Relaxed structures from a DFT study of these cases:
- RuO4 adsorbed on a full inhibitor layer of octylphosphonic acid (bound by OctPO3H2 + NH2* → PC8H18O3* + NH3; 4.3 per nm²) on amorphous Si3N4 with 4.3 NH2 and 4.3 NH per nm²
- the reaction [C8H17O3P]H* + RuO4 → [C8H17O3P]ORuO2(OH)* at a full inhibitor layer of octylphosphonic acid (bound by OctPO3H2 + NH2* → PC8H18O3* + NH3; 4.3 per nm²) on amorphous Si3N4 with 4.3 NH2 and 4.3 NH per nm²
- the reaction RuO4 → RuO4* (in which the surface's Si-N bond parts) at a full inhibitor layer of octylphosphonic acid (bound by OctPO3H2 + NH2* → PC8H18O3* + NH3; 4.3 per nm²) on amorphous Si3N4 with 4.3 NH2 and 4.3 NH per nm²
- RuO4 adsorbed on a full inhibitor layer of octylphosphonic acid (bound by OctPO3H2 + NH2* → PC8H18O3* + NH3; 4.3 per nm²), less one molecule per cell, on amorphous Si3N4 with 4.3 NH2 and 4.3 NH per nm²
- the reaction [C8H17O3P]H* + RuO4 → [C8H17O3P]ORuO2(OH)* at a full inhibitor layer of octylphosphonic acid (bound by OctPO3H2 + NH2* → PC8H18O3* + NH3; 4.3 per nm²), less one molecule per cell, on amorphous Si3N4 with 4.3 NH2 and 4.3 NH per nm²
- the reaction RuO4 → RuO4* (in which the surface's Si-N bond parts) at a full inhibitor layer of octylphosphonic acid (bound by OctPO3H2 + NH2* → PC8H18O3* + NH3; 4.3 per nm²), less one molecule per cell, on amorphous Si3N4 with 4.3 NH2 and 4.3 NH per nm²

They can include metastable forms and reference structures, such as a clean host or a free molecule. Learned potentials proposed many of the starting structures, and made any amorphous part.

A slab (C32H92N42O12P4Si31), relaxed in r2SCAN+rVV10 with the first 39 atoms held:
213
Lattice="10.7284 0 0 0.5929 10.8538 0 0 0 32.5" pbc="T T F"
H 2.188 4.547 6
H 5.754 2.33 6.18
H 10.494 4.261 6.169
H 3.997 7.335 6.398
H 6.981 8.052 6.418
H 3.483 2.948 6.589
H 6.258 10.457 6.727
H 5.228 4.859 6.786
Si 1.007 4.577 6.898
H 1.956 8.568 7.009
H 10.335 1.802 7.179
N 3.734 6.919 7.282
Si 5.192 1.868 7.478
N 3.711 2.662 7.536
N 8.811 6.255 7.483
H 2.967 10.382 7.474
N 5.474 0.144 7.553
H 8.732 0.884 7.606
H 11.187 8.916 7.608
N 0.959 6.191 7.706
Si 7.428 7.49 7.714
N 8.138 0.096 7.828
Si 4.791 5.75 7.882
Si 2.231 7.385 7.867
N 10.335 8.554 8.019
N 1.193 3.546 8.275
Si 10.277 6.88 8.401
N 3.258 10.443 8.433
Si 10.619 2.415 8.501
N 6.178 6.616 8.522
Si 6.697 0.455 8.707
N 6.376 2.136 8.839
Si 2.889 3.427 8.774
Si 9.291 9.658 8.783
Si 8.696 4.95 8.914
N 7.897 8.588 8.904
N 9.094 3.269 8.985
N 3.942 4.813 9.137
N 2.371 7.853 9.543
Si 2.254 0.791 9.62
N 0.535 1.146 9.561
Si 3.484 9.255 9.629
Si 7.485 3.038 9.849
N 9.801 5.961 9.793
N 7.274 4.748 9.887
N 3.081 2.253 9.991
N 4.979 8.652 10.035
Si 6.637 8.917 10.036
Si 6.418 6.202 10.215
N 7.097 10.53 10.334
N 9.63 10.537 10.311
Si 3.943 5.069 10.833
N 3.377 10.535 10.825
Si 10.491 0.319 10.893
Si 1.984 7.034 11.078
N 7.019 7.596 11.105
N 2.303 5.323 11.248
N 5.001 6.289 11.209
N 7.747 2.497 11.486
Si 10.029 5.754 11.464
Si 8.407 10.332 11.504
Si 3.665 2.454 11.613
N 4.672 3.784 11.648
Si 4.722 7.929 11.645
N 0.925 9.719 11.603
N 0.398 7.064 11.725
N 10.533 4.134 11.863
N 3.024 7.977 12.12
N 4.738 1.242 12.155
N 10.463 1.39 12.275
Si 9.395 2.807 12.334
Si 10.608 8.569 12.317
N 8.953 8.852 12.34
Si 4.375 10.705 12.264
Si 1.46 4.262 12.362
Si 6.427 1.735 12.525
N 8.742 6.05 12.542
Si 7.902 7.506 12.546
N 2.216 2.709 12.554
H 4.808 4.136 12.609
N 5.233 9.27 12.642
Si 2.185 9.384 12.707
N 7.361 0.362 12.866
Si 1.271 1.42 13.2
H 8.557 5.314 13.225
N 2.897 10.836 13.306
H 5.437 9.144 13.632
N 0.889 8.696 13.837
H 7.943 10.8 13.788
O 6.2 2.575 13.926
N 8.953 3.32 13.899
O 1.511 4.992 13.865
O 7.019 7.565 13.912
O 4.067 5.227 13.954
H 1.09 7.815 14.301
H 8.147 2.941 14.372
H 9.713 3.508 14.539
H 0.669 9.417 14.587
O 0.836 1.827 14.739
P 2.838 5.141 14.776
H 2.78 7.446 15.117
O 4.105 1.906 15.257
P 5.623 1.973 15.326
H 8.998 9.314 15.252
H 9.362 7.588 15.37
H 3.358 3.142 15.524
P 7.062 7.89 15.486
O 6.301 0.652 15.573
O 6.084 9.115 15.596
H 6.429 10.086 15.622
O 2.799 3.967 15.79
C 2.531 6.599 15.765
C 8.759 8.398 15.803
O 0.587 10.491 15.754
P 0.702 0.914 16.036
H 5.952 4.225 15.951
H 1.469 6.657 16.036
H 2.92 1.095 16.07
O 6.655 6.726 16.282
C 6.153 3.267 16.444
H 7.245 3.191 16.531
O 2.148 0.74 16.599
H 0.34 3.891 16.62
H 4.454 6.485 16.736
H 9.485 1.949 16.847
H 3.6 8.825 16.88
C 3.414 6.689 17.009
C 10.514 1.894 17.217
H 8.692 10.676 17.201
C 9.105 8.576 17.284
H 10.196 8.641 17.36
C 0.369 3.27 17.521
C 3.323 8.076 17.631
H 4.443 3.44 17.741
H 3.109 5.923 17.728
H 1.429 3.162 17.764
C 5.518 3.254 17.836
H 8.787 7.69 17.844
H 2.282 8.294 17.909
C 8.505 9.842 17.886
H 7.414 9.752 17.957
H 10.478 1.28 18.126
H 6.197 5.269 18.128
H 11.038 5.975 18.129
H 5.634 2.27 18.306
H 9.343 4.168 18.412
H 5.254 8.003 18.554
C 10.395 3.989 18.665
C 6.159 4.336 18.7
H 4.488 10.368 18.696
C 4.223 8.238 18.845
H 7.204 4.057 18.887
H 8.104 1.432 19.006
C 0.353 5.307 19
H 1.418 5.11 19.176
H 10.178 10.214 19.176
C 9.081 10.185 19.251
C 4.16 9.636 19.444
H 10.396 3.345 19.553
H 3.944 7.501 19.611
H 0.527 7.99 19.733
H 3.114 9.886 19.671
C 7.984 0.666 19.785
H 4.448 4.941 19.855
H 6.906 0.602 19.974
C 5.473 4.592 20.033
H 9.464 6.295 20.037
H 8.852 9.387 19.97
C 10.513 6.028 20.216
H 6.38 6.527 20.242
H 6.043 9.535 20.48
H 4.665 1.058 20.631
H 5.386 3.659 20.604
C 0.587 7.276 20.565
H 8.308 3.213 20.732
H 1.648 7.006 20.65
C 4.995 9.776 20.708
H 9.778 1.192 20.847
C 6.232 5.629 20.855
C 8.699 1.131 21.046
H 7.235 5.244 21.076
H 10.513 5.343 21.073
C 4.328 0.301 21.35
H 4.67 9.024 21.44
H 0.951 9.918 21.365
C 8.209 2.484 21.543
H 3.28 0.538 21.568
H 8.585 0.378 21.837
H 7.137 2.422 21.763
H 9.826 8.258 21.771
H 4.567 6.454 21.941
C 10.878 7.963 21.851
C 5.552 6.02 22.159
C 1.007 9.181 22.17
H 2.058 8.898 22.282
H 6.203 0.17 22.431
H 6.605 7.881 22.356
C 5.151 0.394 22.628
H 10.034 3.051 22.567
H 10.929 7.245 22.677
C 8.961 2.98 22.769
H 5.359 5.121 22.759
C 6.37 7.01 22.979
H 5.1 1.389 23.075
H 8.614 3.967 23.082
H 0.692 9.673 23.092
H 7.333 6.553 23.236
H 5.391 10.528 23.371
H 8.832 2.296 23.612
H 4.709 7.955 24.004
C 5.657 7.466 24.245
H 6.261 8.173 24.816
H 5.431 6.618 24.896

A slab (C32H92N42O12P4Si31), relaxed in r2SCAN+rVV10 with the first 39 atoms held:
213
Lattice="10.7284 0 0 0.5929 10.8538 0 0 0 32.5" pbc="T T F"
H 2.188 4.547 6
H 5.754 2.33 6.18
H 10.494 4.261 6.169
H 3.997 7.335 6.398
H 6.981 8.052 6.418
H 3.483 2.948 6.589
H 6.258 10.457 6.727
H 5.228 4.859 6.786
Si 1.007 4.577 6.898
H 1.956 8.568 7.009
H 10.335 1.802 7.179
N 3.734 6.919 7.282
Si 5.192 1.868 7.478
N 3.711 2.662 7.536
N 8.811 6.255 7.483
H 2.967 10.382 7.474
N 5.474 0.144 7.553
H 8.732 0.884 7.606
H 11.187 8.916 7.608
N 0.959 6.191 7.706
Si 7.428 7.49 7.714
N 8.138 0.096 7.828
Si 4.791 5.75 7.882
Si 2.231 7.385 7.867
N 10.335 8.554 8.019
N 1.193 3.546 8.275
Si 10.277 6.88 8.401
N 3.258 10.443 8.433
Si 10.619 2.415 8.501
N 6.178 6.616 8.522
Si 6.697 0.455 8.707
N 6.376 2.136 8.839
Si 2.889 3.427 8.774
Si 9.291 9.658 8.783
Si 8.696 4.95 8.914
N 7.897 8.588 8.904
N 9.094 3.269 8.985
N 3.942 4.813 9.137
N 2.371 7.853 9.543
Si 2.257 0.792 9.619
N 0.538 1.146 9.561
Si 3.485 9.255 9.628
N 9.801 5.962 9.793
Si 7.484 3.037 9.852
N 7.274 4.747 9.887
N 3.086 2.253 9.989
N 4.978 8.65 10.034
Si 6.636 8.916 10.034
Si 6.417 6.201 10.214
N 7.096 10.529 10.334
N 9.63 10.537 10.311
Si 3.943 5.07 10.834
N 3.382 10.537 10.823
Si 10.492 0.318 10.892
Si 1.983 7.036 11.08
N 7.019 7.594 11.099
N 5 6.29 11.212
N 2.304 5.326 11.255
N 7.746 2.499 11.491
Si 10.029 5.754 11.464
Si 8.405 10.332 11.503
Si 3.67 2.455 11.611
Si 4.722 7.93 11.644
N 0.925 9.717 11.601
N 4.674 3.788 11.653
N 0.398 7.064 11.731
N 10.531 4.132 11.856
N 3.024 7.978 12.124
N 4.744 1.245 12.157
N 10.466 1.389 12.275
Si 9.397 2.805 12.332
Si 10.605 8.571 12.317
N 8.949 8.849 12.337
Si 4.38 10.707 12.262
Si 1.457 4.258 12.359
Si 6.432 1.737 12.539
N 2.218 2.71 12.543
N 8.743 6.049 12.542
Si 7.898 7.501 12.541
H 4.8 4.134 12.617
N 5.237 9.27 12.641
Si 2.185 9.386 12.707
N 7.369 0.363 12.868
Si 1.279 1.419 13.19
H 8.546 5.306 13.215
N 2.902 10.835 13.299
H 5.435 9.136 13.631
N 0.883 8.713 13.843
H 7.935 10.791 13.785
N 8.96 3.329 13.895
O 1.481 4.977 13.87
O 6.991 7.551 13.893
O 6.209 2.555 13.957
O 4.035 5.16 14.011
H 1.077 7.838 14.32
H 8.175 2.939 14.393
H 9.726 3.56 14.514
H 0.649 9.442 14.581
O 0.875 1.827 14.731
P 2.788 5.104 14.806
H 2.742 7.41 15.112
O 4.078 1.881 15.221
H 9.367 7.529 15.224
H 8.986 9.255 15.196
P 5.596 1.911 15.324
O 6.249 0.571 15.534
H 3.281 3.122 15.55
P 7.083 7.805 15.48
C 8.789 8.317 15.726
O 6.102 9.012 15.684
H 6.423 9.987 15.652
O 11.243 10.544 15.747
O 2.707 3.927 15.826
C 2.504 6.578 15.782
P 0.739 0.903 16.021
H 2.958 1.004 15.994
H 5.819 4.114 16.133
H 1.452 6.651 16.086
O 6.717 6.608 16.246
O 2.192 0.58 16.49
C 6.075 3.131 16.546
H 10.137 2.722 16.632
H 7.164 3.112 16.66
H 4.455 6.407 16.672
H 3.74 8.792 16.807
C 3.44 6.67 16.987
C 10.681 1.98 17.226
C 9.237 8.438 17.182
H 10.332 8.475 17.184
H 8.825 10.546 17.203
C 3.471 8.071 17.586
H 9.921 1.376 17.723
H 4.302 2.732 17.691
H 0.446 4.707 17.694
H 3.136 5.935 17.74
H 8.942 7.539 17.734
H 1.878 2.763 17.853
C 5.363 2.909 17.887
H 2.47 8.359 17.938
C 8.726 9.692 17.883
H 7.656 9.602 18.107
C 0.863 2.681 18.244
H 5.383 5.025 18.252
H 5.744 1.998 18.365
H 5.458 7.862 18.352
C 0.371 4.08 18.593
H 4.905 10.275 18.58
C 4.474 8.17 18.726
C 5.493 4.103 18.831
H 10.037 4.055 18.863
H 10.585 10.008 18.884
H 7.653 4.036 18.955
H 1.128 6.742 19.017
H 0.928 2.067 19.148
H 8.571 1.231 19.202
C 9.521 9.958 19.153
C 4.57 9.559 19.341
H 4.664 4.084 19.548
H 2.242 4.582 19.521
H 4.207 7.447 19.508
C 6.793 4.172 19.623
H 7.14 6.292 19.622
H 3.57 9.894 19.648
C 1.171 4.711 19.724
H 9.43 9.101 19.832
C 8.551 0.379 19.894
C 0.881 6.191 19.933
H 10.534 6.341 20.092
H 7.516 0.317 20.246
H 6.521 9.341 20.234
H 6.826 3.343 20.34
C 6.924 5.505 20.355
H 1.589 8.812 20.399
C 5.501 9.604 20.546
H 5.273 0.871 20.571
H 10.525 0.567 20.723
H 0.972 4.164 20.655
H 5.952 5.77 20.792
H 9.405 2.797 20.88
H 2.729 6.645 20.938
C 9.485 0.666 21.064
H 8.937 5.184 21.068
C 1.653 6.786 21.104
C 4.922 0.094 21.261
H 8.469 7.605 21.317
C 1.362 8.264 21.322
H 5.205 8.822 21.258
H 3.894 0.368 21.524
C 7.97 5.523 21.46
H 11.016 8.395 21.492
C 9.293 2.047 21.672
H 9.948 10.751 21.838
H 8.264 2.146 22.034
H 1.416 6.226 22.017
C 8.133 6.902 22.089
H 7.691 4.795 22.234
H 3.217 8.767 22.327
H 7.4 10.631 22.293
H 7.152 7.267 22.415
C 5.783 0.085 22.519
H 0.576 2.258 22.451
C 2.14 8.864 22.484
H 1.915 9.926 22.612
C 10.271 2.345 22.799
H 5.826 1.07 22.989
H 10.086 6.542 22.957
H 10.136 3.355 23.192
C 9.106 6.917 23.259
H 5.98 10.233 23.254
H 1.895 8.356 23.421
H 10.144 1.643 23.627
H 9.244 7.925 23.657
H 8.747 6.284 24.073

A slab (C32H92N42O12P4Si31), relaxed in r2SCAN+rVV10 with the first 39 atoms held:
213
Lattice="10.7284 0 0 0.5929 10.8538 0 0 0 32.5" pbc="T T F"
H 2.188 4.547 6
H 5.754 2.33 6.18
H 10.494 4.261 6.169
H 3.997 7.335 6.398
H 6.981 8.052 6.418
H 3.483 2.948 6.589
H 6.258 10.457 6.727
H 5.228 4.859 6.786
Si 1.007 4.577 6.898
H 1.956 8.568 7.009
H 10.335 1.802 7.179
N 3.734 6.919 7.282
Si 5.192 1.868 7.478
N 3.711 2.662 7.536
N 8.811 6.255 7.483
H 2.967 10.382 7.474
N 5.474 0.144 7.553
H 8.732 0.884 7.606
H 11.187 8.916 7.608
N 0.959 6.191 7.706
Si 7.428 7.49 7.714
N 8.138 0.096 7.828
Si 4.791 5.75 7.882
Si 2.231 7.385 7.867
N 10.335 8.554 8.019
N 1.193 3.546 8.275
Si 10.277 6.88 8.401
N 3.258 10.443 8.433
Si 10.619 2.415 8.501
N 6.178 6.616 8.522
Si 6.697 0.455 8.707
N 6.376 2.136 8.839
Si 2.889 3.427 8.774
Si 9.291 9.658 8.783
Si 8.696 4.95 8.914
N 7.897 8.588 8.904
N 9.094 3.269 8.985
N 3.942 4.813 9.137
N 2.371 7.853 9.543
Si 2.256 0.791 9.619
N 0.537 1.143 9.558
Si 3.485 9.255 9.627
Si 7.485 3.038 9.848
N 9.802 5.963 9.795
N 7.274 4.748 9.886
N 3.084 2.252 9.988
N 4.979 8.65 10.036
Si 6.638 8.916 10.035
Si 6.417 6.201 10.215
N 7.096 10.529 10.334
N 9.63 10.533 10.311
Si 3.942 5.071 10.834
N 3.381 10.535 10.823
Si 10.491 0.316 10.889
Si 1.981 7.038 11.082
N 7.022 7.593 11.101
N 5 6.29 11.214
N 2.303 5.327 11.258
N 7.748 2.501 11.486
Si 10.029 5.755 11.466
Si 8.405 10.334 11.505
Si 3.668 2.455 11.61
Si 4.721 7.931 11.645
N 0.924 9.716 11.605
N 4.671 3.787 11.651
N 0.397 7.066 11.738
N 10.531 4.133 11.857
N 4.745 1.244 12.149
N 3.023 7.978 12.126
N 10.464 1.389 12.267
Si 9.396 2.805 12.332
Si 10.603 8.573 12.325
N 8.948 8.853 12.345
Si 4.381 10.707 12.26
Si 1.456 4.257 12.36
Si 6.432 1.743 12.526
N 2.215 2.707 12.542
N 8.741 6.048 12.543
Si 7.899 7.502 12.545
H 4.799 4.13 12.616
N 5.237 9.27 12.642
Si 2.186 9.388 12.708
N 7.371 0.371 12.865
Si 1.275 1.416 13.185
H 8.552 5.309 13.223
N 2.904 10.836 13.298
H 5.432 9.139 13.633
H 7.931 10.8 13.783
O 6.202 2.581 13.934
N 8.959 3.319 13.898
O 1.483 4.967 13.875
O 7.003 7.55 13.903
N 0.882 8.721 13.854
O 4.038 5.121 14.026
H 1.08 7.846 14.331
H 8.169 2.924 14.385
H 9.723 3.52 14.529
H 0.653 9.443 14.597
O 0.844 1.809 14.72
P 2.787 5.086 14.815
H 2.76 7.391 15.093
O 4.062 1.887 15.166
P 5.579 1.933 15.288
H 9.36 7.548 15.311
H 8.982 9.276 15.266
O 6.243 0.598 15.506
P 7.062 7.829 15.486
H 3.259 3.113 15.562
O 6.083 9.047 15.641
H 6.411 10.021 15.62
O 2.69 3.916 15.846
C 2.514 6.57 15.774
C 8.762 8.337 15.787
O 11.282 10.537 15.833
P 0.765 0.919 16.039
H 2.985 1.039 15.954
H 1.461 6.653 16.072
H 5.536 4.076 16.278
O 6.668 6.645 16.258
O 2.23 0.621 16.48
C 6.007 3.125 16.549
H 7.086 3.307 16.553
H 4.458 6.403 16.703
H 3.82 8.784 16.782
H 0.337 3.059 16.946
C 3.437 6.679 16.987
H 9.671 1.969 17.062
C 10.752 2.047 17.22
C 9.138 8.457 17.266
H 10.23 8.517 17.327
H 8.779 10.566 17.308
C 3.449 8.094 17.547
H 4.546 2.114 17.785
H 3.111 5.97 17.754
H 8.829 7.549 17.794
H 2.426 8.42 17.779
C 5.518 2.605 17.908
C 8.556 9.696 17.936
H 7.462 9.629 17.988
H 2.292 2.706 18.223
H 6.207 1.829 18.257
H 6.855 5.165 18.423
H 5.338 7.887 18.543
H 4.737 10.313 18.635
C 0.394 1.763 18.681
H 4.568 4.374 18.678
H 1.618 4.916 18.828
C 4.317 8.207 18.79
H 0.29 0.692 18.881
C 5.373 3.688 18.969
C 1.795 2.256 19.088
H 8.369 1.203 19.199
H 10.375 2.254 19.31
H 7.491 3.802 19.345
C 6.637 4.489 19.258
C 9.129 9.925 19.328
H 10.223 9.869 19.27
H 2.417 1.408 19.381
H 1.31 7.316 19.355
C 4.334 9.61 19.376
H 10.823 4.535 19.608
H 3.951 7.503 19.551
H 3.3 9.929 19.561
C 1.174 4.628 19.79
C 8.132 0.413 19.923
H 5.042 3.206 19.897
H 8.823 9.112 19.999
H 7.043 0.446 20.05
C 1.766 3.286 20.213
H 7.965 6.813 20.164
H 10.567 7.087 20.277
C 0.931 7.106 20.362
H 5.643 5.963 20.468
H 6.178 9.452 20.479
H 4.836 0.985 20.622
H 2.79 3.456 20.564
C 6.5 5.282 20.552
C 5.127 9.711 20.671
C 1.432 5.736 20.803
C 7.735 6.077 20.946
H 8.849 2.871 20.997
H 8.602 5.403 20.995
H 2.513 5.795 20.986
H 0.976 9.189 21.003
H 9.891 0.638 21.149
H 1.21 2.888 21.073
C 4.458 0.231 21.323
C 8.803 0.742 21.25
C 1.363 8.215 21.311
H 6.255 4.587 21.367
H 2.453 8.286 21.35
H 4.761 8.958 21.381
H 3.405 0.485 21.498
C 8.476 2.149 21.734
H 7.387 2.279 21.753
H 0.977 5.471 21.766
H 8.503 0.009 22.01
H 9.182 8.216 22.04
H 6.759 7.511 22.212
C 7.572 6.782 22.287
H 1.009 8.025 22.327
H 6.279 0.05 22.486
C 5.227 0.305 22.635
C 8.841 7.472 22.762
H 9.652 6.75 22.888
H 7.254 6.049 23.037
H 5.184 1.303 23.076
H 10.148 2.356 23.1
C 9.061 2.473 23.101
H 8.836 3.498 23.4
H 5.412 10.454 23.363
H 8.695 7.98 23.717
H 8.659 1.805 23.866

A slab (C32H92N42O12P4Si31), relaxed in r2SCAN+rVV10 with the first 39 atoms held:
213
Lattice="10.7284 0 0 0.5929 10.8538 0 0 0 32.5" pbc="T T F"
H 2.188 4.547 6
H 5.754 2.33 6.18
H 10.494 4.261 6.169
H 3.997 7.335 6.398
H 6.981 8.052 6.418
H 3.483 2.948 6.589
H 6.258 10.457 6.727
H 5.228 4.859 6.786
Si 1.007 4.577 6.898
H 1.956 8.568 7.009
H 10.335 1.802 7.179
N 3.734 6.919 7.282
Si 5.192 1.868 7.478
N 3.711 2.662 7.536
N 8.811 6.255 7.483
H 2.967 10.382 7.474
N 5.474 0.144 7.553
H 8.732 0.884 7.606
H 11.187 8.916 7.608
N 0.959 6.191 7.706
Si 7.428 7.49 7.714
N 8.138 0.096 7.828
Si 4.791 5.75 7.882
Si 2.231 7.385 7.867
N 10.335 8.554 8.019
N 1.193 3.546 8.275
Si 10.277 6.88 8.401
N 3.258 10.443 8.433
Si 10.619 2.415 8.501
N 6.178 6.616 8.522
Si 6.697 0.455 8.707
N 6.376 2.136 8.839
Si 2.889 3.427 8.774
Si 9.291 9.658 8.783
Si 8.696 4.95 8.914
N 7.897 8.588 8.904
N 9.094 3.269 8.985
N 3.942 4.813 9.137
N 2.371 7.853 9.543
Si 2.256 0.791 9.619
N 0.537 1.143 9.558
Si 3.485 9.255 9.628
Si 7.485 3.038 9.849
N 9.802 5.964 9.795
N 7.274 4.748 9.886
N 3.086 2.252 9.987
N 4.979 8.65 10.035
Si 6.637 8.916 10.035
Si 6.417 6.201 10.215
N 7.097 10.529 10.333
N 9.631 10.533 10.311
Si 3.942 5.07 10.834
N 3.381 10.536 10.822
Si 10.492 0.316 10.89
Si 1.981 7.037 11.083
N 7.021 7.594 11.102
N 5 6.29 11.213
N 2.303 5.326 11.257
N 7.747 2.501 11.485
Si 10.029 5.754 11.466
Si 8.406 10.334 11.504
Si 3.668 2.454 11.609
Si 4.722 7.931 11.645
N 0.925 9.717 11.605
N 4.671 3.787 11.652
N 0.398 7.066 11.739
N 10.53 4.132 11.854
N 4.745 1.244 12.149
N 3.024 7.977 12.127
N 10.463 1.388 12.267
Si 9.396 2.804 12.331
Si 10.604 8.573 12.325
N 8.949 8.852 12.343
Si 4.382 10.707 12.26
Si 1.455 4.255 12.357
Si 6.432 1.742 12.526
N 2.215 2.705 12.54
N 8.741 6.048 12.543
Si 7.899 7.502 12.545
H 4.794 4.131 12.618
N 5.238 9.27 12.641
Si 2.186 9.388 12.709
N 7.37 0.37 12.865
Si 1.275 1.414 13.185
H 8.553 5.31 13.223
N 2.905 10.835 13.297
H 5.435 9.137 13.631
H 7.925 10.798 13.782
O 6.203 2.578 13.936
N 8.958 3.317 13.897
O 1.48 4.966 13.871
O 7.002 7.554 13.903
N 0.883 8.724 13.856
O 4.036 5.114 14.025
H 1.082 7.851 14.335
H 8.158 2.936 14.377
H 9.721 3.508 14.532
H 0.653 9.445 14.597
O 0.845 1.805 14.718
P 2.784 5.079 14.813
H 2.786 7.381 15.092
O 4.058 1.884 15.154
P 5.574 1.924 15.285
H 9.366 7.553 15.293
H 8.972 9.276 15.253
O 6.232 0.586 15.495
P 7.067 7.818 15.489
H 3.256 3.107 15.558
H 6.404 10.002 15.63
O 6.082 9.028 15.664
O 2.683 3.908 15.841
C 2.513 6.565 15.769
C 8.767 8.336 15.777
O 11.287 10.545 15.852
H 2.981 1.053 15.96
H 1.455 6.664 16.043
P 0.763 0.932 16.05
H 5.519 4.055 16.301
O 6.682 6.626 16.253
O 2.229 0.647 16.498
C 5.992 3.102 16.561
H 7.07 3.288 16.579
H 0.298 3.092 16.848
H 4.428 6.357 16.75
H 3.81 8.758 16.783
H 9.655 1.987 17.024
C 3.406 6.659 17.006
C 10.733 2.094 17.19
C 9.165 8.462 17.249
H 10.256 8.542 17.29
H 8.749 10.563 17.283
C 3.437 8.078 17.556
H 4.543 2.024 17.754
H 3.041 5.964 17.768
H 8.88 7.551 17.786
H 2.418 8.414 17.79
C 5.489 2.555 17.907
C 8.575 9.692 17.927
H 7.485 9.596 18.02
H 6.2 1.806 18.269
H 1.902 3.434 18.527
H 6.647 5.209 18.479
H 5.337 7.882 18.528
C 0.343 1.948 18.678
H 4.424 4.258 18.671
H 4.738 10.299 18.67
H 2.49 1.808 18.775
C 4.316 8.189 18.791
H 0.268 0.901 18.988
C 5.263 3.619 18.971
C 1.708 2.508 19.079
H 8.299 1.218 19.206
H 10.291 2.478 19.232
H 10.28 9.981 19.195
C 6.467 4.497 19.293
C 9.188 9.951 19.296
H 7.368 3.873 19.373
C 4.331 9.584 19.398
H 3.965 7.474 19.546
H 1.615 5.394 19.559
H 3.298 9.905 19.589
H 1.393 7.982 19.763
C 8.108 0.4 19.914
H 4.943 3.111 19.888
H 7.018 0.361 20.034
H 8.972 9.112 19.969
H 7.38 7.033 20.236
H 6.174 9.397 20.498
C 1.807 2.763 20.584
C 6.252 5.238 20.607
H 5.295 5.774 20.561
H 4.828 0.929 20.708
C 1.582 5.325 20.654
C 5.124 9.653 20.695
H 10.701 3.906 20.77
H 10.464 6.402 20.818
C 1.315 7.858 20.846
H 2.858 2.892 20.861
H 8.324 5.722 20.927
H 2.622 5.415 20.994
C 7.349 6.223 20.978
H 1.464 1.866 21.114
H 8.609 2.883 21.064
C 1.021 3.974 21.087
H 9.839 0.738 21.155
C 0.758 6.487 21.199
H 0.678 8.66 21.226
C 8.745 0.748 21.252
H 2.316 7.998 21.264
C 4.451 0.153 21.386
H 6.146 4.5 21.414
H 4.754 8.881 21.382
H 3.398 0.398 21.562
H 7.201 2.142 21.787
C 8.296 2.107 21.774
H 8.079 8.731 22.03
H 9.097 10.827 21.99
H 0.997 3.949 22.182
H 0.683 6.388 22.288
C 7.154 6.808 22.372
H 6.14 7.218 22.446
H 6.866 10.838 22.551
C 5.212 0.196 22.703
H 9.187 7.514 22.656
C 8.164 7.89 22.721
H 7.207 5.997 23.107
H 5.133 1.171 23.188
C 8.842 2.428 23.157
H 9.934 2.39 23.163
H 5.42 10.299 23.398
H 8.542 3.424 23.487
H 8.012 8.277 23.731
H 8.482 1.707 23.895
